Relaxed structures from a DFT study of one Sb atom on free-standing monolayer h-BN with a six-atom hole (one ring) whose 6 rim atoms each carry one H

They can include metastable forms and reference structures, such as a clean host or a free molecule. Learned potentials proposed many of the starting structures, and made any amorphous part.

A slab (B33H6N33Sb, net moment 1 μB), relaxed in r2SCAN+rVV10:
73
Lattice="14.9964 0 0 -7.4982 12.9873 0 0 0 14" pbc="T T F"
N 3.753 0.729 5.676
N 6.253 0.723 5.704
H 1.492 0.867 5.664
B 5.008 1.446 5.694
B 7.502 1.442 5.746
B 2.53 1.461 5.681
N 2.508 2.888 5.702
N 5.004 2.888 5.705
B 1.257 3.62 5.742
B 3.759 3.613 5.702
B 6.254 3.608 5.737
N 6.251 5.049 5.745
N 1.254 5.059 5.713
N 3.753 5.052 5.705
B 0.004 5.782 5.729
B 2.503 5.777 5.699
B 5.001 5.772 5.725
N -2.501 7.217 5.749
N 0 7.219 5.697
N 2.499 7.215 5.692
N 4.999 7.211 5.734
B -3.749 7.936 5.744
B -1.25 7.939 5.71
B 1.25 7.938 5.689
B 3.748 7.935 5.718
N -3.746 9.373 5.712
N -1.25 9.379 5.688
N 1.246 9.377 5.691
N 3.743 9.371 5.742
N 8.743 9.372 5.745
B -4.994 10.096 5.713
B -2.499 10.1 5.692
B -0.001 10.1 5.688
B 2.495 10.098 5.728
N -4.946 11.512 5.683
N -2.493 11.544 5.68
N -0.003 11.543 5.696
H -5.816 12.013 5.684
B -3.742 12.262 5.677
B -1.247 12.265 5.691
B 1.245 12.263 5.739
N 8.747 0.721 5.772
H 13.522 0.866 5.801
N 7.501 2.886 5.766
N 0.001 2.954 5.827
B 8.747 3.606 5.821
N 8.749 5.048 5.807
N -1.252 5.069 5.792
B -2.501 5.783 5.805
B 7.499 5.769 5.77
B 9.994 5.774 5.809
N 7.498 7.21 5.763
N 9.997 7.212 5.765
B 6.247 7.928 5.761
B 8.747 7.929 5.758
N 6.251 9.371 5.789
B 4.989 10.095 5.811
B 7.495 10.066 5.774
H 7.494 11.261 5.78
N 2.484 11.538 5.758
N 11.235 0.711 5.914
B 10 1.431 5.863
H -0.011 1.949 5.872
N 9.998 2.886 5.896
B -1.229 3.643 5.905
N 11.246 5.055 5.855
N 4.936 11.506 5.902
B 3.731 12.259 5.855
B 11.223 3.627 5.963
H 5.8 12.013 5.979
B 12.501 1.399 6.117
N 12.501 2.897 6.101
Sb 12.749 2.427 8.336

A slab (B33H6N33Sb, net moment 1 μB), relaxed in r2SCAN+rVV10:
73
Lattice="14.9964 0 0 -7.4982 12.9873 0 0 0 14" pbc="T T F"
H 13.493 0.893 5.695
H 7.51 11.253 5.687
H 5.78 12.007 5.665
B 12.476 1.476 5.936
B 7.507 10.082 5.93
N 11.242 0.742 5.998
N 6.254 9.38 5.995
N 8.748 0.735 6.142
B 9.989 1.463 6.092
N 9.997 2.901 6.117
N 12.494 2.896 6.079
B 11.246 3.623 6.122
B -2.497 5.787 6.15
N 5.002 7.224 6.142
N 7.501 7.223 6.116
N 10 7.226 6.148
B -3.744 7.947 6.148
B 3.75 7.941 6.136
B 6.252 7.935 6.09
B 8.752 7.944 6.118
N 1.255 9.393 6.15
N 3.75 9.387 6.098
N 8.746 9.388 6.072
B 2.499 10.112 6.121
B 5 10.078 6.071
N 2.497 11.557 6.098
N 4.991 11.55 6.108
B 1.245 12.28 6.136
B 3.72 12.294 6.073
N 6.254 0.735 6.223
B 7.499 1.457 6.188
N 7.501 2.899 6.189
B -1.247 3.626 6.165
B 6.253 3.62 6.214
B 8.748 3.622 6.159
N -1.25 5.07 6.158
N 1.256 5.069 6.217
N 3.754 5.064 6.224
N 6.252 5.062 6.189
N 8.75 5.062 6.162
N 11.249 5.064 6.151
B 0.003 5.786 6.184
B 2.503 5.785 6.205
B 5.002 5.781 6.189
B 7.501 5.781 6.159
B 10 5.784 6.155
N -2.495 7.228 6.151
N 0.005 7.23 6.17
N 2.503 7.227 6.166
B -1.246 7.95 6.163
B 1.253 7.949 6.164
N -3.741 9.386 6.154
N -1.244 9.392 6.169
B -4.99 10.11 6.156
B -2.495 10.113 6.181
B 0.003 10.113 6.164
N -2.49 11.556 6.213
N 0.003 11.557 6.166
B -1.246 12.278 6.203
N 3.756 0.74 6.298
B 2.531 1.471 6.325
B 5.007 1.458 6.262
H -0.007 1.954 6.34
N 2.509 2.899 6.302
N 5.005 2.9 6.256
N -0.002 2.958 6.27
B 1.251 3.625 6.27
B 3.757 3.623 6.264
N -4.947 11.523 6.255
H -5.819 12.021 6.32
B -3.743 12.274 6.262
H 1.497 0.874 6.361
Sb 5.572 11.888 8.335

A slab (B33H6N33Sb, net moment 1 μB), relaxed in r2SCAN+rVV10:
73
Lattice="14.9964 0 0 -7.4982 12.9873 0 0 0 14" pbc="T T F"
H 13.49 0.882 5.688
H 7.508 11.244 5.686
H 5.78 11.997 5.666
B 12.475 1.466 5.929
B 7.506 10.072 5.927
N 11.24 0.732 5.992
N 6.253 9.37 5.99
N 8.747 0.725 6.132
B 9.987 1.452 6.085
N 9.995 2.89 6.115
N 12.493 2.886 6.07
B -1.249 3.616 6.148
B 11.245 3.613 6.119
N -1.251 5.06 6.147
B -2.498 5.777 6.146
N -2.497 7.218 6.148
N 2.501 7.217 6.15
N 5 7.214 6.131
N 7.5 7.212 6.114
B -3.745 7.937 6.146
B 1.251 7.938 6.15
B 3.749 7.931 6.123
B 6.251 7.924 6.084
B 8.75 7.933 6.118
N -3.743 9.375 6.147
N 1.253 9.383 6.135
N 3.749 9.376 6.086
N 8.745 9.377 6.069
B -4.992 10.099 6.147
B 0.001 10.103 6.15
B 2.498 10.101 6.108
B 4.999 10.067 6.065
N 2.495 11.547 6.087
N 4.989 11.54 6.105
B 1.244 12.27 6.124
B 3.719 12.284 6.065
N 6.253 0.725 6.203
B 5.006 1.448 6.236
B 7.497 1.447 6.175
N -0.002 2.948 6.237
N 5.003 2.89 6.231
N 7.5 2.889 6.18
B 1.25 3.615 6.238
B 3.756 3.613 6.236
B 6.251 3.61 6.2
B 8.747 3.611 6.156
N 1.254 5.059 6.193
N 3.753 5.054 6.203
N 6.251 5.052 6.179
N 8.749 5.052 6.162
N 11.247 5.053 6.151
B 0.002 5.776 6.168
B 2.501 5.774 6.184
B 5.001 5.771 6.175
B 7.5 5.77 6.156
B 9.999 5.774 6.157
N 0.003 7.22 6.158
N 9.999 7.215 6.15
B -1.247 7.939 6.154
N -1.245 9.382 6.158
B -2.496 10.102 6.168
N -4.948 11.513 6.236
N -2.491 11.546 6.193
N 0.002 11.546 6.15
B -3.744 12.264 6.237
B -1.248 12.268 6.184
N 3.755 0.73 6.264
H 1.495 0.864 6.296
B 2.529 1.461 6.279
H -0.007 1.943 6.3
N 2.508 2.888 6.264
H -5.82 12.011 6.299
Sb 5.565 11.87 8.334

A slab (B33H6N33Sb, net moment 1 μB), relaxed in r2SCAN+rVV10:
73
Lattice="14.9964 0 0 -7.4982 12.9873 0 0 0 14" pbc="T T F"
H 1.499 0.866 5.507
H 13.495 0.866 5.507
H 7.497 11.255 5.502
B 2.531 1.462 5.605
B 12.463 1.462 5.604
H -0.001 1.946 5.623
N -0.001 2.951 5.645
B 7.497 10.063 5.6
N -4.944 11.512 5.641
N 4.942 11.512 5.64
H -5.815 12.015 5.619
H 5.812 12.015 5.618
N 3.753 0.729 5.654
N 6.25 0.723 5.712
N 8.744 0.723 5.712
N 11.241 0.729 5.652
B 5.005 1.447 5.695
B 7.497 1.444 5.719
B 9.989 1.447 5.694
N 2.507 2.887 5.655
N 5.001 2.888 5.707
N 7.497 2.887 5.726
N 9.993 2.888 5.707
N 12.487 2.887 5.654
B -1.253 3.618 5.662
B 1.25 3.618 5.662
B 3.755 3.613 5.695
B 6.25 3.609 5.723
B 8.744 3.609 5.722
B 11.239 3.613 5.695
N -1.255 5.059 5.694
N 1.252 5.059 5.694
N 3.75 5.053 5.713
N 6.248 5.05 5.726
N 8.746 5.05 5.726
N 11.244 5.053 5.713
B -2.502 5.776 5.708
B -0.001 5.776 5.702
B 2.5 5.776 5.708
B 4.999 5.772 5.72
B 7.497 5.77 5.722
B 9.995 5.772 5.72
N -2.5 7.216 5.715
N -0.001 7.217 5.717
N 2.498 7.216 5.715
N 4.997 7.212 5.712
N 7.497 7.211 5.705
N 9.997 7.212 5.712
B -3.748 7.934 5.707
B -1.25 7.937 5.716
B 1.248 7.937 5.716
B 3.746 7.934 5.707
B 6.246 7.928 5.693
B 8.748 7.928 5.693
N -3.745 9.373 5.692
N -1.249 9.379 5.716
N 1.247 9.379 5.715
N 3.743 9.373 5.691
N 6.251 9.372 5.65
N 8.743 9.372 5.651
B -4.993 10.095 5.659
B -2.498 10.1 5.7
B -0.001 10.101 5.716
B 2.495 10.1 5.7
B 4.99 10.095 5.658
N -2.492 11.544 5.692
N -0.001 11.544 5.714
N 2.489 11.544 5.691
B -3.741 12.263 5.66
B -1.248 12.266 5.707
B 1.245 12.266 5.706
B 3.739 12.263 5.659
Sb 7.494 12.977 8.498

A slab (B33H6N33Sb, net moment 1 μB), relaxed in r2SCAN+rVV10:
73
Lattice="14.9964 0 0 -7.4982 12.9873 0 0 0 14" pbc="T T F"
H 12.257 1.466 5.571
H 0.132 3.182 5.993
Sb -0.371 0.771 6.588
B 12.387 1.468 6.801
N 0.028 2.95 6.988
N 12.507 2.903 7.323
B -1.3 3.633 7.363
N 11.265 0.68 7.456
B 1.298 3.594 7.546
B 10.033 1.396 7.609
N 10.016 2.856 7.603
B 11.262 3.587 7.575
B 8.773 3.569 7.743
N -1.24 5.037 7.654
N 1.266 5.016 7.683
B 0.009 5.752 7.719
B 3.76 12.254 7.682
N 8.77 0.69 7.779
B 7.524 1.409 7.823
N 2.504 2.855 7.768
N 7.517 2.853 7.797
B 3.773 3.581 7.803
B 6.272 3.574 7.832
N 3.765 5.019 7.793
N 6.266 5.016 7.849
N 8.766 5.015 7.833
N 11.263 5.023 7.771
B 2.521 5.745 7.791
B 5.02 5.74 7.848
B -2.495 5.751 7.793
N 0.015 7.183 7.842
N 2.508 11.514 7.8
N 4.961 11.484 7.822
B 1.266 12.236 7.821
N 6.267 0.692 7.901
B 5.021 1.412 7.922
N 5.013 2.856 7.855
B 7.519 5.734 7.889
B 10.013 5.738 7.869
N -2.484 7.185 7.926
N 2.513 7.18 7.852
N 5.014 7.178 7.897
B -1.237 7.908 7.917
B 1.266 7.91 7.866
B 3.765 7.905 7.886
N 1.264 9.347 7.892
N 3.761 9.341 7.89
B 0.016 10.072 7.925
B 2.516 10.077 7.864
B 5.01 10.071 7.933
N 0.014 11.513 7.906
H 5.82 12.003 7.924
N 7.515 7.175 7.981
N 10.015 7.177 7.988
B -3.734 7.903 8.01
B 6.264 7.895 7.978
B 8.765 7.892 8.045
N -1.234 9.347 7.973
B -2.483 10.07 8.046
B -1.231 12.234 7.955
N 3.761 0.705 8.051
B 2.541 1.444 8.072
N -3.73 9.341 8.094
N 6.264 9.337 8.054
N -2.478 11.516 8.054
B -3.729 12.234 8.122
N 8.759 9.333 8.165
B 7.507 10.02 8.208
B -4.979 10.063 8.171
N -4.93 11.483 8.215
H -5.804 11.982 8.231
H 1.522 0.928 8.429
H 7.497 11.202 8.385

A slab (B33H6N33Sb, net moment 1 μB), relaxed in r2SCAN+rVV10:
73
Lattice="14.9964 0 0 -7.4982 12.9873 0 0 0 14" pbc="T T F"
Sb 13.846 0.641 5.693
B 12.383 1.504 7.288
H 13.651 0.772 7.502
N 11.233 0.721 7.674
N 12.488 2.896 7.657
B 9.988 1.444 7.83
N 9.992 2.888 7.839
B -1.259 3.618 7.819
B 11.241 3.613 7.821
B 3.734 12.266 7.846
N 8.745 0.722 7.944
N -0.006 2.953 7.937
B 8.745 3.607 7.939
N 11.244 5.05 7.934
N -1.257 5.058 7.905
B -2.504 5.776 7.939
N 2.487 11.544 7.925
N 6.25 0.723 8.041
B 7.498 1.444 7.993
H 0.026 1.948 7.964
N 7.497 2.887 7.988
B 1.248 3.621 8.014
B 6.249 3.608 8.028
N 6.247 5.05 8.032
N 8.745 5.049 7.988
N 1.25 5.06 7.995
N 3.748 5.053 8.036
B -0.005 5.776 7.967
B 2.498 5.776 8.02
B 4.997 5.771 8.039
B 7.497 5.768 8.031
B 9.995 5.769 7.99
N -2.503 7.215 7.997
N -0.004 7.217 7.995
N 2.495 7.216 8.018
N 4.995 7.212 8.046
N 9.995 7.21 8.042
B -3.75 7.934 8.044
B -1.253 7.938 8.006
B 1.245 7.938 8.008
B 3.744 7.934 8.03
N -1.252 9.379 8.029
N 1.244 9.38 8.004
N 3.74 9.373 8.017
B -0.004 10.101 8.011
B 2.493 10.101 7.985
B 4.986 10.094 8.046
N -0.003 11.544 8.004
N 4.936 11.515 7.979
H 5.821 11.991 8.012
B -1.25 12.266 8.045
B 1.242 12.265 7.951
N 3.752 0.73 8.127
B 5.004 1.447 8.075
N 2.502 2.889 8.088
N 5 2.889 8.061
B 3.753 3.613 8.061
N 7.495 7.21 8.071
B 6.244 7.928 8.077
B 8.746 7.927 8.083
N -3.748 9.372 8.087
N 6.246 9.373 8.117
N 8.74 9.37 8.142
B -4.996 10.095 8.129
B -2.501 10.1 8.067
N -4.948 11.513 8.141
N -2.494 11.544 8.085
H -5.818 12.015 8.141
B -3.744 12.263 8.122
B 2.528 1.464 8.162
B 7.494 10.063 8.19
H 1.496 0.87 8.266
H 7.492 11.252 8.307

A slab (B33H6N33Sb, net moment 1 μB), relaxed in r2SCAN+rVV10:
73
Lattice="14.9964 0 0 -7.4982 12.9873 0 0 0 14" pbc="T T F"
H 7.597 9.739 5.468
Sb -6.653 12.135 6.232
B 7.541 9.946 6.685
N 6.24 9.408 7.251
H 5.815 12.032 7.348
N 8.774 9.371 7.382
B 5.002 10.114 7.383
N 4.933 11.542 7.379
N 7.494 7.237 7.482
B 8.75 7.944 7.526
B 6.242 7.987 7.45
B 3.74 12.288 7.545
B 7.49 5.806 7.608
N 4.996 7.251 7.618
B 3.744 7.969 7.637
N 3.739 9.403 7.557
B -5.022 10.05 7.624
B 2.496 10.127 7.617
N 2.481 11.573 7.599
B 1.239 12.293 7.647
N 6.237 0.751 7.715
N 8.734 0.75 7.655
N 11.236 0.754 7.657
B 7.491 1.474 7.687
B 9.984 1.472 7.677
N 7.489 2.915 7.695
N 9.987 2.913 7.723
B 6.245 3.644 7.721
B 8.739 3.638 7.698
N 6.242 5.081 7.67
N 8.739 5.076 7.679
B 4.997 5.815 7.695
B 9.99 5.79 7.729
N 2.493 7.248 7.748
N 9.995 7.229 7.71
N 1.238 9.41 7.7
B -2.514 10.122 7.745
B -0.009 10.129 7.713
N -5.043 11.558 7.742
N -2.526 11.577 7.712
N -0.018 11.574 7.682
B -1.26 12.298 7.702
H 13.485 0.877 7.844
B 5.002 1.482 7.807
B 12.457 1.482 7.779
N 4.995 2.919 7.805
N 12.483 2.909 7.835
B 11.235 3.634 7.782
N 3.748 5.088 7.796
N 11.24 5.074 7.794
B -2.507 5.795 7.83
B 2.496 5.811 7.823
N -2.504 7.237 7.807
N -0.008 7.247 7.82
B -3.756 7.943 7.754
B -1.258 7.962 7.798
B 1.244 7.968 7.758
N -3.757 9.392 7.753
N -1.265 9.411 7.758
B -3.748 12.312 7.79
N 3.746 0.754 7.918
B -1.257 3.639 7.904
B 3.752 3.651 7.861
N -1.258 5.082 7.883
N 1.249 5.091 7.908
B -0.006 5.804 7.874
H -0.003 1.97 7.976
N 2.507 2.921 8
N -0.003 2.976 7.979
B 1.245 3.651 7.977
B 2.535 1.504 8.114
H 1.539 0.913 8.426
H -5.629 11.825 8.532

A slab (B33H6N33Sb, net moment 1 μB), relaxed in r2SCAN+rVV10:
73
Lattice="14.9964 0 0 -7.4982 12.9873 0 0 0 14" pbc="T T F"
H 13.494 0.895 5.481
H 7.499 11.284 5.54
H 1.499 0.892 5.57
B 12.463 1.49 5.596
H 0 1.974 5.633
B 7.498 10.091 5.635
N 4.942 11.54 5.64
H 5.812 12.042 5.613
N 3.754 0.756 5.702
N 6.251 0.751 5.745
N 8.745 0.751 5.729
N 11.241 0.756 5.652
B 2.532 1.49 5.654
B 5.006 1.474 5.733
B 7.498 1.472 5.744
B 9.989 1.474 5.704
N 2.507 2.915 5.689
N 5.002 2.916 5.741
N 9.994 2.916 5.72
N 12.488 2.915 5.656
N 0 2.978 5.657
B -1.252 3.645 5.67
B 1.251 3.645 5.685
B 3.756 3.641 5.727
B 8.745 3.637 5.743
B 11.24 3.641 5.706
N -1.254 5.087 5.709
N 1.253 5.087 5.716
N 3.751 5.08 5.74
N 8.747 5.078 5.749
N 11.244 5.08 5.731
B -2.501 5.803 5.727
B 0 5.803 5.721
B 2.5 5.803 5.732
B 4.999 5.8 5.745
B 7.498 5.797 5.748
B 9.996 5.799 5.743
N -2.499 7.243 5.74
N 0 7.245 5.738
N 2.499 7.243 5.737
N 4.998 7.24 5.735
N 7.498 7.239 5.733
N 9.998 7.24 5.742
B -3.747 7.962 5.738
B -1.249 7.965 5.741
B 1.249 7.965 5.737
B 3.747 7.962 5.727
B 6.247 7.956 5.717
B 8.748 7.956 5.726
N -3.744 9.4 5.73
N -1.248 9.407 5.744
N 1.248 9.407 5.735
N 3.744 9.4 5.707
N 6.251 9.4 5.673
N 8.744 9.4 5.691
B -4.992 10.123 5.706
B -2.497 10.127 5.737
B 0 10.128 5.74
B 2.496 10.128 5.715
B 4.991 10.123 5.671
N -4.944 11.54 5.702
N -2.491 11.571 5.732
N 0 11.572 5.739
N 2.49 11.571 5.702
H -5.814 12.043 5.688
B -3.74 12.29 5.711
B -1.247 12.293 5.74
B 1.246 12.293 5.724
B 3.739 12.291 5.661
N 7.498 2.915 5.751
B 6.251 3.637 5.751
N 6.249 5.078 5.752
Sb 14.884 0.038 8.519

A slab (B33H6N33Sb, net moment 1 μB), relaxed in r2SCAN+rVV10:
73
Lattice="14.9964 0 0 -7.4982 12.9873 0 0 0 14" pbc="T T F"
H 13.489 0.862 5.48
H 7.489 11.254 5.457
N 11.231 0.726 5.596
B 9.979 1.444 5.646
B 12.456 1.458 5.564
N 12.484 2.884 5.626
B 6.238 7.925 5.645
N 6.242 9.369 5.591
N 8.737 9.374 5.619
B 4.981 10.092 5.602
B 7.488 10.062 5.554
N 4.932 11.509 5.576
H 5.802 12.011 5.561
B 3.729 12.259 5.604
N 8.733 0.721 5.685
B 7.485 1.442 5.727
H 0.002 1.939 5.69
N 0.004 2.945 5.728
N 7.488 2.885 5.722
N 9.986 2.886 5.656
B -1.255 3.611 5.689
B 8.736 3.606 5.686
B 11.234 3.61 5.656
N 6.24 5.047 5.723
N 8.738 5.048 5.683
N 11.237 5.05 5.685
N -1.26 5.053 5.732
B -2.508 5.771 5.713
B 4.989 5.767 5.73
B 7.489 5.767 5.686
B 9.988 5.769 5.684
N -2.508 7.213 5.729
N 2.49 7.212 5.748
N 4.988 7.207 5.686
N 7.49 7.209 5.654
N 9.989 7.211 5.685
B -3.757 7.933 5.714
B -1.258 7.934 5.745
B 1.24 7.934 5.745
B 3.737 7.931 5.695
B 8.74 7.928 5.653
N -3.755 9.374 5.733
N 1.238 9.376 5.723
N 3.734 9.369 5.652
B -5.001 10.098 5.687
B -0.01 10.098 5.744
B 2.487 10.097 5.677
N -4.949 11.522 5.729
N -0.01 11.542 5.745
N 2.479 11.541 5.653
H -5.822 12.018 5.662
B 1.236 12.263 5.694
N 6.237 0.721 5.781
B 6.24 3.606 5.764
N 3.74 5.046 5.785
N 1.246 5.055 5.834
B -0.007 5.771 5.773
B 2.492 5.773 5.798
N -0.009 7.213 5.756
N -1.259 9.377 5.755
B -2.507 10.099 5.771
N -2.501 11.543 5.83
B -1.256 12.264 5.794
B 4.994 1.444 5.875
N 4.993 2.886 5.854
B 1.249 3.613 5.891
B 3.745 3.608 5.879
B -3.747 12.267 5.883
N 3.743 0.726 6.038
N 2.499 2.885 6.047
B 2.574 1.491 6.394
Sb 1.086 0.564 7.896
H 0.77 2.123 8.543

A slab (B33H6N33Sb, net moment 1 μB), relaxed in r2SCAN+rVV10:
73
Lattice="14.9964 0 0 -7.4982 12.9873 0 0 0 14" pbc="T T F"
Sb 14.955 0.068 5.498
N 3.738 0.736 8.336
N 6.235 0.731 8.271
N 8.729 0.731 8.269
N 11.226 0.736 8.335
B 4.99 1.455 8.292
B 7.482 1.452 8.262
B 9.973 1.455 8.29
N 2.492 2.895 8.343
N 4.986 2.896 8.28
N 7.482 2.895 8.256
N 9.978 2.896 8.278
N 12.472 2.896 8.343
B -1.268 3.625 8.338
B 1.235 3.626 8.338
B 3.74 3.621 8.295
B 6.235 3.617 8.26
B 8.729 3.617 8.259
B 11.224 3.621 8.293
N -1.27 5.067 8.298
N 1.237 5.067 8.299
N 3.735 5.061 8.273
N 6.233 5.058 8.255
N 8.731 5.058 8.254
N 11.228 5.061 8.272
B -2.517 5.783 8.278
B -0.016 5.783 8.288
B 2.484 5.783 8.279
B 4.983 5.78 8.262
B 7.482 5.777 8.256
B 9.98 5.78 8.261
N -2.515 7.223 8.267
N -0.016 7.225 8.268
N 2.483 7.224 8.267
N 4.982 7.22 8.266
N 7.482 7.219 8.27
N 9.982 7.22 8.266
B -3.763 7.942 8.272
B -1.265 7.945 8.266
B 1.233 7.945 8.266
B 3.731 7.942 8.272
B 6.231 7.936 8.282
B 8.732 7.936 8.282
N -3.76 9.381 8.287
N -1.264 9.387 8.265
N 1.232 9.387 8.264
N 3.728 9.381 8.285
N 6.235 9.38 8.321
N 8.728 9.38 8.322
B -5.008 10.103 8.318
B -2.513 10.108 8.28
B -0.016 10.109 8.264
B 2.48 10.108 8.278
B 4.975 10.103 8.316
N -4.96 11.52 8.339
N 4.927 11.52 8.335
N -2.507 11.552 8.291
N -0.016 11.552 8.266
N 2.474 11.552 8.289
B -3.756 12.271 8.325
B -1.263 12.274 8.275
B 1.23 12.274 8.274
B 3.723 12.271 8.322
B 2.516 1.47 8.391
B 12.447 1.47 8.394
H -0.016 1.954 8.391
N -0.016 2.959 8.363
B 7.482 10.071 8.368
H -5.83 12.023 8.361
H 5.797 12.023 8.357
H 1.484 0.874 8.493
H 13.479 0.874 8.502
H 7.482 11.264 8.459

A slab (B33H6N33Sb, net moment 1 μB), relaxed in r2SCAN+rVV10:
73
Lattice="14.9964 0 0 -7.4982 12.9873 0 0 0 14" pbc="T T F"
H 5.28 12.601 5.458
Sb 13.969 0.671 6.1
B 12.425 1.507 7.599
N 11.256 0.745 7.948
N 12.503 2.902 7.95
B 10.007 1.463 8.113
N 10.008 2.905 8.137
B -1.244 3.633 8.104
B 11.256 3.626 8.115
B 3.752 12.286 8.109
N 8.763 0.74 8.208
B 8.76 3.625 8.228
N -1.241 5.074 8.158
N 11.261 5.065 8.21
B -2.487 5.792 8.197
B 0.012 5.79 8.219
N 0.014 7.233 8.239
N 1.263 9.397 8.243
B 2.511 10.119 8.228
N 0.014 11.561 8.25
N 2.505 11.563 8.164
B 1.26 12.283 8.198
N 6.267 0.74 8.309
B 7.515 1.461 8.264
H 0.009 1.96 8.322
N 5.015 2.905 8.339
N 7.513 2.904 8.27
N 0.002 2.964 8.255
B 1.261 3.631 8.301
B 3.768 3.629 8.34
B 6.265 3.626 8.308
N 1.265 5.072 8.257
N 3.764 5.069 8.309
N 6.263 5.067 8.314
N 8.762 5.066 8.273
B 2.514 5.792 8.28
B 5.013 5.789 8.314
B 7.512 5.786 8.312
B 10.012 5.785 8.268
N -2.485 7.231 8.25
N 2.513 7.233 8.269
N 5.012 7.231 8.317
N 7.512 7.229 8.348
N 10.013 7.226 8.316
B -3.733 7.95 8.307
B -1.235 7.954 8.252
B 1.263 7.954 8.252
B 3.761 7.953 8.288
N -1.234 9.395 8.276
N 3.76 9.394 8.271
B -2.482 10.116 8.325
B 0.014 10.118 8.253
B 5.006 10.119 8.319
N 4.952 11.542 8.279
N -2.475 11.56 8.35
H 5.825 12.044 8.32
B -1.232 12.282 8.303
N 3.769 0.746 8.409
B 2.545 1.478 8.443
B 5.022 1.463 8.351
N 2.517 2.903 8.373
B 6.261 7.948 8.35
B 8.764 7.944 8.36
N -3.729 9.388 8.353
N 6.264 9.394 8.386
N 8.759 9.387 8.417
B -4.976 10.111 8.408
N -4.927 11.528 8.438
B -3.725 12.279 8.404
H 1.512 0.883 8.541
B 7.513 10.081 8.452
H 7.512 11.274 8.542
H -5.797 12.03 8.456

A slab (B33H6N33Sb, net moment 1 μB), relaxed in r2SCAN+rVV10:
73
Lattice="14.9964 0 0 -7.4982 12.9873 0 0 0 14" pbc="T T F"
Sb 14.827 0.006 5.475
N 6.23 0.716 8.248
N 7.477 2.88 8.247
B 6.23 3.602 8.245
N 6.228 5.043 8.245
N 8.726 5.043 8.249
B 7.477 5.762 8.25
N 3.733 0.721 8.283
N 8.724 0.716 8.271
B 4.985 1.44 8.257
B 7.477 1.437 8.253
B 9.968 1.44 8.299
B 2.51 1.455 8.329
N -0.022 2.943 8.333
N 2.486 2.88 8.299
N 4.981 2.881 8.252
N 9.973 2.881 8.282
N 12.467 2.881 8.344
B -1.273 3.611 8.325
B 1.23 3.61 8.305
B 3.735 3.606 8.265
B 8.724 3.602 8.256
B 11.219 3.606 8.294
N 3.73 5.046 8.255
N 11.223 5.046 8.268
N -1.275 5.052 8.288
N 1.232 5.052 8.278
B -2.522 5.768 8.271
B -0.021 5.769 8.274
B 2.479 5.768 8.263
B 4.978 5.765 8.252
B 9.975 5.765 8.254
N -2.52 7.208 8.257
N -0.021 7.21 8.259
N 2.478 7.209 8.261
N 4.977 7.205 8.265
N 7.477 7.204 8.265
N 9.977 7.205 8.254
B -3.769 7.927 8.258
B -1.27 7.93 8.255
B 1.228 7.93 8.261
B 3.726 7.927 8.273
B 6.226 7.921 8.282
B 8.727 7.921 8.27
N -3.765 9.366 8.263
N -1.269 9.372 8.251
N 1.227 9.372 8.264
N 3.723 9.366 8.296
N 6.23 9.365 8.329
N 8.723 9.365 8.302
B -5.013 10.088 8.283
B -2.518 10.093 8.256
B -0.021 10.094 8.257
B 2.475 10.093 8.287
B 4.97 10.088 8.335
N -4.965 11.505 8.281
N -2.512 11.537 8.258
N -0.021 11.537 8.258
N 2.469 11.537 8.302
H -5.835 12.008 8.293
B -3.762 12.256 8.274
B -1.268 12.259 8.254
B 1.225 12.259 8.277
B 3.718 12.256 8.347
N 11.22 0.722 8.355
H 1.477 0.857 8.406
B 12.442 1.456 8.409
H -0.021 1.939 8.355
B 7.477 10.056 8.363
N 4.921 11.505 8.372
H 5.791 12.007 8.402
H 13.474 0.861 8.525
H 7.479 11.249 8.457

A slab (B33H6N33Sb, net moment 1 μB), relaxed in r2SCAN+rVV10:
73
Lattice="14.9964 0 0 -7.4982 12.9873 0 0 0 14" pbc="T T F"
Sb 14.891 0.004 5.486
N 3.734 0.727 8.311
N 6.231 0.721 8.264
N 8.725 0.721 8.277
B 4.986 1.445 8.278
B 7.478 1.443 8.263
B 9.969 1.445 8.3
N -0.02 2.949 8.341
N 2.487 2.886 8.319
N 4.982 2.887 8.269
N 7.478 2.885 8.257
N 9.974 2.887 8.284
N 12.468 2.886 8.343
B -1.272 3.616 8.329
B 1.231 3.616 8.318
B 3.736 3.611 8.282
B 6.231 3.607 8.258
B 8.725 3.607 8.263
B 11.22 3.611 8.296
N 6.229 5.049 8.256
N 8.727 5.049 8.257
N -1.274 5.057 8.295
N 1.233 5.057 8.29
N 3.731 5.051 8.268
N 11.224 5.051 8.273
B -2.521 5.774 8.278
B -0.02 5.774 8.284
B 2.48 5.774 8.275
B 4.979 5.77 8.262
B 7.478 5.768 8.259
B 9.976 5.77 8.263
N -2.519 7.214 8.267
N -0.02 7.215 8.268
N 2.479 7.214 8.27
N 4.978 7.211 8.273
N 7.478 7.21 8.274
N 9.978 7.21 8.266
B -3.768 7.932 8.27
B -1.269 7.936 8.266
B 1.229 7.936 8.27
B 3.727 7.932 8.28
B 6.227 7.927 8.29
B 8.728 7.927 8.283
N -3.764 9.371 8.28
N -1.268 9.377 8.264
N 1.228 9.377 8.272
N 3.724 9.371 8.299
N 6.231 9.37 8.334
N 8.724 9.37 8.318
B -5.012 10.093 8.305
B -2.517 10.098 8.273
B -0.02 10.099 8.268
B 2.476 10.098 8.291
B 4.971 10.093 8.335
N -4.964 11.511 8.312
N -2.511 11.542 8.279
N -0.02 11.542 8.269
N 2.47 11.542 8.303
H -5.834 12.013 8.328
B -3.76 12.261 8.302
B -1.267 12.264 8.27
B 1.226 12.264 8.282
B 3.719 12.261 8.343
N 11.221 0.727 8.35
H 1.479 0.863 8.445
B 2.512 1.46 8.358
B 12.443 1.461 8.403
H -0.02 1.944 8.362
B 7.478 10.062 8.373
N 4.922 11.51 8.364
H 5.792 12.013 8.391
H 13.475 0.866 8.514
H 7.479 11.254 8.467
